Relaxed surfaces of NiPt (P4/mmm)

Miller indices refer to the conventional cell with roughly a = 2.7 Å, c = 3.6 Å. A slab's termination, or an adsorbate's site, needn't be the most stable one. Unless it was free, the lattice is the bulk crystal's, which may come from another functional.

A (101) slab with CO added as an adsorbate (CNi16OPt16, net moment 21.2 μB), relaxed in r2SCAN with the first 16 atoms held:
34
Lattice="5.4199 4.4839 0 -5.4199 4.4839 0 0 0 20.697" pbc="T T F"
Pt -1.355 2.226 5.875
Pt 1.355 2.226 5.875
Ni -2.71 4.431 5.896
Ni 0 4.431 5.896
Ni 2.71 4.431 5.896
Pt -1.355 6.71 5.875
Pt 1.355 6.71 5.875
Ni 0 8.915 5.896
Ni -2.71 2.847 7.983
Ni 0 2.847 7.983
Ni 2.71 2.847 7.983
Ni 0 7.331 7.983
Pt -4.065 5.094 8.06
Pt -1.355 5.094 8.06
Pt 1.355 5.094 8.06
Pt 4.065 5.094 8.06
Pt -1.356 3.429 10.142
Pt 1.356 3.429 10.142
Pt -4.068 3.459 10.141
Pt 4.068 3.459 10.141
Ni 0 1.217 10.197
Ni -2.7 5.695 10.211
Ni 0 5.69 10.21
Ni 2.699 5.695 10.211
Ni -2.67 4.096 12.293
Ni 0 4.137 12.286
Ni 2.67 4.096 12.293
Pt -1.347 6.325 12.313
Pt 1.347 6.325 12.313
Ni 0 8.578 12.342
Pt -1.377 1.828 12.385
Pt 1.376 1.828 12.386
C -0.001 0.865 13.726
O -0.001 0.9 14.902

A (101) slab with CO added as an adsorbate (CNi16OPt16, net moment 20.1 μB), relaxed in r2SCAN with the first 16 atoms held:
34
Lattice="5.4199 4.4839 0 -5.4199 4.4839 0 0 0 20.697" pbc="T T F"
Pt -1.355 2.226 5.875
Pt 1.355 2.226 5.875
Ni -2.71 4.431 5.896
Ni 0 4.431 5.896
Ni 2.71 4.431 5.896
Pt -1.355 6.71 5.875
Pt 1.355 6.71 5.875
Ni 0 8.915 5.896
Ni -2.71 2.847 7.983
Ni 0 2.847 7.983
Ni 2.71 2.847 7.983
Ni 0 7.331 7.983
Pt -4.065 5.094 8.06
Pt -1.355 5.094 8.06
Pt 1.355 5.094 8.06
Pt 4.065 5.094 8.06
Pt 1.355 3.445 10.119
Pt -4.065 3.46 10.141
Ni -0.002 1.217 10.214
Pt -1.342 3.453 10.15
Pt 4.052 3.453 10.15
Ni -2.708 5.701 10.214
Ni 0.002 5.7 10.199
Ni 2.708 5.7 10.2
Pt -1.376 1.817 12.312
Ni -2.703 4.116 12.306
Ni 0.05 4.109 12.342
Ni 2.659 4.109 12.342
Pt -1.335 6.301 12.312
Pt 1.355 6.365 12.309
Ni -0.007 8.599 12.306
Pt 1.355 1.801 12.373
C 1.349 3.656 13.633
O 1.357 3.607 14.809
